Relaxed crystal structures

Sn3SbAs (P63/mmc), relaxed in r2SCAN+rVV10:
{"group": "P6_3/mmc", "cell": {"a": 6.783, "c": 7.143}, "sites": [["Sn", "6h", 0.8185, 0.637, 0.25], ["Sb", "2c", "1/3", "2/3", 0.25], ["As", "2a", 0, 0, 0]]}

Sn3SbAs (R3m), relaxed in r2SCAN+rVV10:
{"group": "R3m", "cell": {"a": 4.234, "c": 26.244}, "sites": [["Sn", "3a", 0, 0, 0], ["As", "3a", 0, 0, 0.3948], ["Sn", "3a", 0, 0, 0.7841], ["Sb", "3a", 0, 0, 0.5917], ["Sn", "3a", 0, 0, 0.1972]]}

Sn3SbAs (R-3m), relaxed in r2SCAN+rVV10:
{"group": "R-3m", "cell": {"a": 4.177, "c": 52.894}, "sites": [["Sn", "3a", 0, 0, 0], ["As", "6c", 0, 0, 0.6985], ["Sn", "6c", 0, 0, 0.3936], ["Sb", "6c", 0, 0, 0.0984], ["Sn", "6c", 0, 0, 0.797], ["Sn", "3b", 0, 0, 0.5]]}

Sn3SbAs (R-3m), relaxed in r2SCAN+rVV10:
{"group": "R-3m", "cell": {"a": 4.349, "c": 106.746}, "sites": [["Sn", "6c", 0, 0, 0.0134], ["As", "6c", 0, 0, 0.357], ["Sn", "6c", 0, 0, 0.709], ["Sb", "6c", 0, 0, 0.0571], ["Sn", "6c", 0, 0, 0.4075], ["Sb", "6c", 0, 0, 0.7581], ["Sn", "6c", 0, 0, 0.1061], ["As", "6c", 0, 0, 0.4581], ["Sn", "6c", 0, 0, 0.8016], ["Sn", "6c", 0, 0, 0.8282]]}

Sn3SbAs (P21/m), relaxed in r2SCAN+rVV10:
{"group": "P2_1/m", "cell": {"a": 7.36, "b": 4.265, "c": 8.979, "beta": 105.72}, "sites": [["Sn", "2e", 0.7645, 0.25, 0.9919], ["As", "2e", 0.1507, 0.25, 0.2103], ["Sb", "2e", 0.6522, 0.75, 0.1997], ["Sn", "2e", 0.054, 0.75, 0.3811], ["Sn", "2e", 0.5314, 0.25, 0.38]]}

Sn3SbAs (P3m1), relaxed in r2SCAN+rVV10:
{"group": "P3m1", "cell": {"a": 4.133, "c": 9.228}, "sites": [["Sn", "1a", 0, 0, 0], ["As", "1b", "1/3", "2/3", 0.1786], ["Sn", "1c", "2/3", "1/3", 0.3516], ["Sb", "1c", "2/3", "1/3", 0.7862], ["Sn", "1b", "1/3", "2/3", 0.5996]]}

Sn3SbAs (P3m1), relaxed in r2SCAN+rVV10:
{"group": "P3m1", "cell": {"a": 4.2, "c": 26.452}, "sites": [["Sn", "1a", 0, 0, 0], ["As", "1b", "1/3", "2/3", 0.0526], ["Sn", "1c", "2/3", "1/3", 0.1217], ["As", "1a", 0, 0, 0.1804], ["Sn", "1b", "1/3", "2/3", 0.2398], ["As", "1c", "2/3", "1/3", 0.3088], ["Sn", "1a", 0, 0, 0.3612], ["Sn", "1b", "1/3", "2/3", 0.4409], ["Sb", "1c", "2/3", "1/3", 0.505], ["Sn", "1a", 0, 0, 0.5761], ["Sb", "1b", "1/3", "2/3", 0.6479], ["Sn", "1c", "2/3", "1/3", 0.7124], ["Sn", "1a", 0, 0, 0.7876], ["Sb", "1b", "1/3", "2/3", 0.8552], ["Sn", "1c", "2/3", "1/3", 0.9221]]}

Sn3SbAs (P-3m1), relaxed in r2SCAN+rVV10:
{"group": "P-3m1", "cell": {"a": 4.249, "c": 141.771}, "sites": [["Sn", "2d", "2/3", "1/3", 0.0078], ["As", "2c", 0, 0, 0.0173], ["Sn", "2d", "1/3", "2/3", 0.0303], ["As", "2d", "2/3", "1/3", 0.0413], ["Sn", "2c", 0, 0, 0.0522], ["As", "2d", "1/3", "2/3", 0.0652], ["Sn", "2d", "2/3", "1/3", 0.0748], ["Sn", "2c", 0, 0, 0.0903], ["As", "2d", "1/3", "2/3", 0.0999], ["Sn", "2d", "2/3", "1/3", 0.1127], ["As", "2c", 0, 0, 0.1238], ["Sn", "2d", "1/3", "2/3", 0.1345], ["As", "2d", "2/3", "1/3", 0.1478], ["Sn", "2c", 0, 0, 0.1572], ["Sn", "2d", "1/3", "2/3", 0.1723], ["As", "2d", "2/3", "1/3", 0.1823], ["Sn", "2c", 0, 0, 0.1941], ["As", "2d", "1/3", "2/3", 0.2061], ["Sn", "2d", "2/3", "1/3", 0.2161], ["Sn", "2c", 0, 0, 0.231], ["Sb", "2d", "1/3", "2/3", 0.2422], ["Sn", "2d", "2/3", "1/3", 0.2566], ["Sb", "2c", 0, 0, 0.2684], ["Sn", "2d", "1/3", "2/3", 0.2818], ["Sb", "2d", "2/3", "1/3", 0.2942], ["Sn", "2c", 0, 0, 0.307], ["Sb", "2d", "1/3", "2/3", 0.3198], ["Sn", "2d", "2/3", "1/3", 0.3322], ["Sb", "2c", 0, 0, 0.3453], ["Sn", "2d", "1/3", "2/3", 0.3575], ["Sb", "2d", "2/3", "1/3", 0.371], ["Sn", "2c", 0, 0, 0.3828], ["Sb", "2d", "1/3", "2/3", 0.3971], ["Sn", "2d", "2/3", "1/3", 0.4082], ["Sb", "2c", 0, 0, 0.4236], ["Sn", "2d", "1/3", "2/3", 0.4338], ["Sn", "2d", "1/3", "2/3", 0.4537], ["Sn", "2d", "2/3", "1/3", 0.4621], ["Sn", "2d", "2/3", "1/3", 0.4818], ["Sn", "2c", 0, 0, 0.4902]]}

Sn3SbAs (C2/m), relaxed in r2SCAN+rVV10:
{"group": "I2/m", "cell": {"a": 9.51, "b": 5.968, "c": 9.328, "beta": 88.8}, "sites": [["Sn", "2a", 0, 0, 0], ["Sn", "2b", 0, 0.5, 0], ["As", "4i", 0.4046, 0, 0.2012], ["Sb", "4i", 0.8036, 0, 0.3975], ["Sn", "4i", 0.3174, 0, 0.9114], ["Sn", "4i", 0.1142, 0, 0.2969]]}

Sn3SbAs (P-3m1), relaxed in r2SCAN+rVV10:
{"group": "P-3m1", "cell": {"a": 4.309, "c": 19.866}, "sites": [["Sn", "2c", 0, 0, 0.0714], ["As", "2d", "1/3", "2/3", 0.1267], ["Sb", "2d", "2/3", "1/3", 0.2622], ["Sn", "2d", "1/3", "2/3", 0.3301], ["Sn", "2d", "1/3", "2/3", 0.4718]]}

Sn3SbAs (C2/c), relaxed in r2SCAN+rVV10:
{"group": "C2/c", "cell": {"a": 18.228, "b": 8.457, "c": 7.31, "beta": 105.59}, "sites": [["Sn", "4e", 0, 0.1121, 0.25], ["Sn", "4e", 0, 0.6362, 0.25], ["As", "8f", 0.1019, 0.8784, 0.1482], ["Sb", "8f", 0.1025, 0.3725, 0.156], ["Sn", "8f", 0.1884, 0.1127, 0.03], ["Sn", "8f", 0.1918, 0.6365, 0.0593]]}

Sn3SbAs (R-3m), relaxed in r2SCAN+rVV10:
{"group": "R-3m", "cell": {"a": 4.218, "c": 210.533}, "sites": [["Sn", "6c", 0, 0, 0.0132], ["Sn", "6c", 0, 0, 0.0871], ["Sn", "6c", 0, 0, 0.1144], ["Sn", "6c", 0, 0, 0.1616], ["Sn", "6c", 0, 0, 0.1891], ["Sn", "6c", 0, 0, 0.261], ["Sn", "6c", 0, 0, 0.2882], ["Sn", "6c", 0, 0, 0.3371], ["Sn", "6c", 0, 0, 0.3613], ["Sn", "6c", 0, 0, 0.3885], ["Sn", "6c", 0, 0, 0.4376], ["Sn", "6c", 0, 0, 0.4628], ["Sb", "6c", 0, 0, 0.0375], ["Sb", "6c", 0, 0, 0.0628], ["Sb", "6c", 0, 0, 0.2367], ["Sb", "6c", 0, 0, 0.4874], ["As", "6c", 0, 0, 0.1371], ["As", "6c", 0, 0, 0.2123], ["As", "6c", 0, 0, 0.3127], ["As", "6c", 0, 0, 0.413]]}

Sn3SbAs (R-3m), no spin, relaxed in r2SCAN+rVV10:
{"group": "R-3m", "cell": {"a": 4.211, "c": 210.927}, "sites": [["Sn", "6c", 0, 0, 0.0132], ["Sn", "6c", 0, 0, 0.089], ["Sn", "6c", 0, 0, 0.1162], ["Sn", "6c", 0, 0, 0.1615], ["Sn", "6c", 0, 0, 0.1871], ["Sn", "6c", 0, 0, 0.2612], ["Sn", "6c", 0, 0, 0.2882], ["Sn", "6c", 0, 0, 0.3371], ["Sn", "6c", 0, 0, 0.3613], ["Sn", "6c", 0, 0, 0.3884], ["Sn", "6c", 0, 0, 0.4394], ["Sn", "6c", 0, 0, 0.4648], ["Sb", "6c", 0, 0, 0.0375], ["Sb", "6c", 0, 0, 0.0628], ["Sb", "6c", 0, 0, 0.2351], ["As", "6c", 0, 0, 0.4883], ["As", "6c", 0, 0, 0.1388], ["As", "6c", 0, 0, 0.2107], ["As", "6c", 0, 0, 0.3127], ["Sb", "6c", 0, 0, 0.4138]]}
